Relaxed structures from a DFT study of these cases:
- the reaction SiMe2(NMe2)2 → SiMe2(NMe2)* + NMe2* (SiMe2(NMe2)2 = bis(dimethylamino)dimethylsilane) on amorphous WO3 with 4.1 OH per nm² (a model of tungsten's native oxide)
- the reaction O-H* + SiMe2(NMe2)2 → O-SiMe2(NMe2)* + HNMe2 (with further changes of bonds; SiMe2(NMe2)2 = bis(dimethylamino)dimethylsilane) on amorphous WO3 with 4.1 OH per nm² (a model of tungsten's native oxide)
- bis(dimethylamino)dimethylsilane adsorbed on amorphous WO3 with 4.1 OH per nm² (a model of tungsten's native oxide)

They can include metastable forms and reference structures, such as a clean host or a free molecule. Learned potentials proposed many of the starting structures, and made any amorphous part.

A slab (C6H24N2O75SiW24), relaxed in r2SCAN+rVV10 with the first 41 atoms held:
132
Lattice="13 0 0 -6.5 11.2583 0 0 0 32.5" pbc="T T F"
O 9.265 6.312 6
O 4.03 7.802 6.834
O 5.082 1.396 6.901
O 6.802 7.093 6.996
W 8.525 6.497 7.505
O 9.619 2.319 7.848
W 5.19 7.299 7.954
O -4.59 11.031 8.09
O 8.461 4.839 8.161
O -3.351 7.589 8.39
W 5.209 1.922 8.495
O -0.436 8.037 8.542
O 4.078 3.421 8.591
O 6.772 2.964 8.651
O 0 2.267 8.779
O 4.562 5.848 8.786
O 1.914 5.646 9.039
W 8.707 3.062 9.056
O 5.324 8.605 9.173
O 6.236 0.538 9.312
O -2.498 9.728 9.434
O 3.776 1.086 9.534
O 7.17 6.813 9.628
W -1.751 8.041 9.59
W 3.144 4.679 9.686
W -3.952 10.958 9.659
O -5.116 9.355 10.006
O -2.032 6.262 10.066
O 8.383 1.628 10.191
O 9.856 3.882 10.182
O 2.038 3.284 10.321
W 0.402 2.379 10.408
O 1.269 0.734 10.642
W 6.707 8.163 10.662
O -0.513 4.042 10.75
W 7.045 0.512 11.014
O 11.819 1.503 11.228
O 2.555 7.682 11.188
O 1.342 10.29 11.179
O 3.686 5.254 11.292
O -0.996 8.367 11.286
O 5.684 9.82 11.32
W -1.928 4.951 11.455
O 5.29 7.28 11.636
O 5.403 0.216 11.783
O -3.472 10.387 11.762
O 9.302 5.775 12.05
O 7.773 7.903 12.195
W 5.128 11.236 12.208
O -0.96 6.106 12.433
W 3.589 7.034 12.355
O 7.336 1.666 12.527
O 3.482 10.964 12.742
O 3.197 1.599 12.819
O 0.638 2.858 12.81
O 10.642 3.746 12.792
W 3.842 0.04 13.051
W -0.643 8.155 13.167
W 8.783 6.874 13.381
O -2.638 7.697 13.432
O 1.076 8.683 13.372
O 2.366 6.038 13.473
O 12.647 0.019 13.633
O 3.642 8.444 13.566
O -1.278 9.696 13.648
O 4.657 5.791 14.023
O 7.285 5.838 13.964
O 5.381 0.888 14.257
W 6.85 1.885 14.304
O 6.094 3.46 14.34
O 8.666 2.916 14.362
W 2.491 9.78 14.443
O 8.016 0.009 14.49
W 0.738 3.305 14.484
O -3.636 10.678 14.558
O 10.99 1.79 14.743
O 2.617 3.523 14.673
W 10.187 3.748 14.704
O 9.701 5.484 14.674
O -0.875 4.128 14.76
O -0.498 7.189 14.845
O 8.26 8.187 14.832
W 3.119 5.312 15.084
H -1.349 6.813 15.119
O 4.091 10.447 15.324
W 6.125 5.437 15.356
H 0.527 5.831 15.399
O 0.487 1.848 15.467
O 1.144 5.072 15.543
W 11.884 0.499 15.63
O 1.938 8.996 15.875
H 4.182 0.992 16.033
W -4.491 9.591 15.957
O -6.038 10.589 15.991
O 4.477 4.637 16.134
O 6.045 6.94 16.141
O 7.187 1.866 16.222
O 2.962 6.737 16.222
H 2.407 7.568 16.191
H -0.404 10.752 16.325
H 2.651 1.768 16.427
H 7.824 1.228 16.558
O 10.222 3.546 16.576
H 7.338 3.564 16.584
O 7.212 4.543 16.569
O -2.766 8.955 16.559
C 3.488 1.208 16.836
H 10.663 2.819 17.045
O 11.538 0.96 17.251
H -3.85 7.064 17.399
C -0.527 10.524 17.383
N 7.775 8.668 17.544
N -3.515 11.219 17.456
H 3.996 1.824 17.586
H 0.162 9.713 17.628
Si -2.243 9.975 17.743
H 7.526 6.636 17.948
H 6.247 0.144 17.971
C 8.311 7.392 18.007
H 5.781 8.286 18.037
H 6.234 10.001 18.096
H 1.236 0.881 18.187
C 6.575 8.991 18.3
C 2.104 0.342 18.575
H 8.627 7.457 19.054
H -4.745 10.724 19.112
H 2.634 0.999 19.272
H 6.773 8.892 19.375
H -1.792 8.363 19.528
C -2.339 9.307 19.472
H -3.347 9.135 19.841
H -1.845 10.009 20.15

A slab (C6H24N2O75SiW24), relaxed in r2SCAN+rVV10 with the first 41 atoms held:
132
Lattice="13 0 0 -6.5 11.2583 0 0 0 32.5" pbc="T T F"
O 9.265 6.312 6
O 4.03 7.802 6.834
O 5.083 1.396 6.901
O 6.802 7.093 6.996
W 8.525 6.497 7.505
O 9.619 2.319 7.848
W 5.19 7.299 7.954
O -4.59 11.031 8.09
O 8.461 4.839 8.161
O -3.351 7.589 8.39
W 5.209 1.922 8.495
O -0.436 8.037 8.541
O 4.078 3.421 8.591
O 6.772 2.964 8.651
O 0 2.267 8.779
O 4.562 5.848 8.786
O 1.914 5.646 9.039
W 8.707 3.062 9.056
O 5.324 8.605 9.173
O 6.236 0.538 9.312
O -2.498 9.727 9.434
O 3.776 1.086 9.534
O 7.17 6.813 9.628
W -1.751 8.041 9.59
W 3.143 4.679 9.686
W -3.952 10.958 9.659
O -5.116 9.355 10.006
O -2.032 6.262 10.066
O 8.383 1.628 10.191
O 9.856 3.882 10.182
O 2.038 3.284 10.321
W 0.402 2.379 10.408
O 1.269 0.734 10.642
W 6.707 8.163 10.662
O -0.513 4.042 10.75
W 7.045 0.512 11.014
O 11.819 1.503 11.228
O 2.555 7.682 11.188
O 1.342 10.29 11.179
O 3.686 5.254 11.291
O -0.996 8.367 11.286
O 5.687 9.831 11.328
W -1.934 4.933 11.445
O 5.278 7.285 11.633
O 5.34 0.184 11.718
O -3.523 10.395 11.79
O 9.24 5.734 12.017
O 7.751 7.887 12.188
W 5.122 11.236 12.227
O -1.014 6.111 12.444
W 3.584 7.029 12.356
O 7.266 1.588 12.518
O 3.221 1.696 12.629
O 3.474 10.953 12.734
O 10.634 3.741 12.773
W 3.889 0.163 12.931
O 0.626 2.845 12.873
W -0.72 8.148 13.173
W 8.736 6.799 13.351
O -2.727 7.693 13.438
O 1.005 8.626 13.368
O 2.369 5.999 13.471
O 3.608 8.437 13.559
O -1.366 9.69 13.65
O 6.12 11.227 13.677
O 7.243 5.858 14.009
O 4.644 5.848 14.098
O 5.251 0.91 14.271
O 8.592 2.929 14.276
O 6.019 3.509 14.281
W 6.748 1.916 14.376
W 2.416 9.75 14.428
O 1.391 11.172 14.424
O -3.736 10.89 14.53
W 0.694 3.266 14.554
O 9.677 5.468 14.646
O 10.917 1.776 14.657
W 10.116 3.71 14.684
O 2.581 3.492 14.762
O -0.927 4.078 14.8
O -0.6 7.162 14.848
O 8.128 8.204 14.802
H -1.407 6.652 15.022
W 3.089 5.303 15.098
O 3.963 10.471 15.335
W 6.105 5.427 15.436
H 0.475 5.828 15.371
O 0.406 1.787 15.515
O 1.094 5.073 15.519
W -4.722 9.794 15.58
W 11.735 0.521 15.662
O 1.88 8.94 15.863
O 7.12 1.838 16.122
O 6.67 10.486 16.115
O 4.455 4.641 16.174
H 2.371 7.553 16.187
O 2.903 6.703 16.255
O 6.126 6.892 16.297
H -1.578 10.508 16.293
H 7.294 3.448 16.499
O 10.1 3.487 16.533
O 7.202 4.441 16.55
H -0.01 9.697 16.457
H 3.436 0.889 16.762
H 4.222 2.441 16.975
H 10.459 2.724 17.028
O -3.83 9.544 17.013
C -0.843 10.135 16.999
H 6.53 0.731 17.151
O 11.305 1.067 17.232
C 3.735 1.624 17.51
H -1.298 9.387 17.645
N 6.158 0.012 17.825
H 2.824 2.018 17.968
H 1.592 10.448 17.992
H 5.563 3.545 18.335
C 0.823 10.857 18.647
Si 4.811 0.87 18.806
H 7.713 0.465 19.177
H 7.087 3.369 19.211
H -3.077 10.144 19.165
C 5.994 3.326 19.309
H 0.516 10.092 19.36
N 5.545 2.034 19.805
C -2.477 10.786 19.811
H 5.689 4.123 19.996
H -1.761 10.159 20.343
H -3.143 11.232 20.553
C 6.017 1.761 21.148
H 7.114 1.769 21.203
H 5.667 0.791 21.498
H 5.65 2.524 21.845
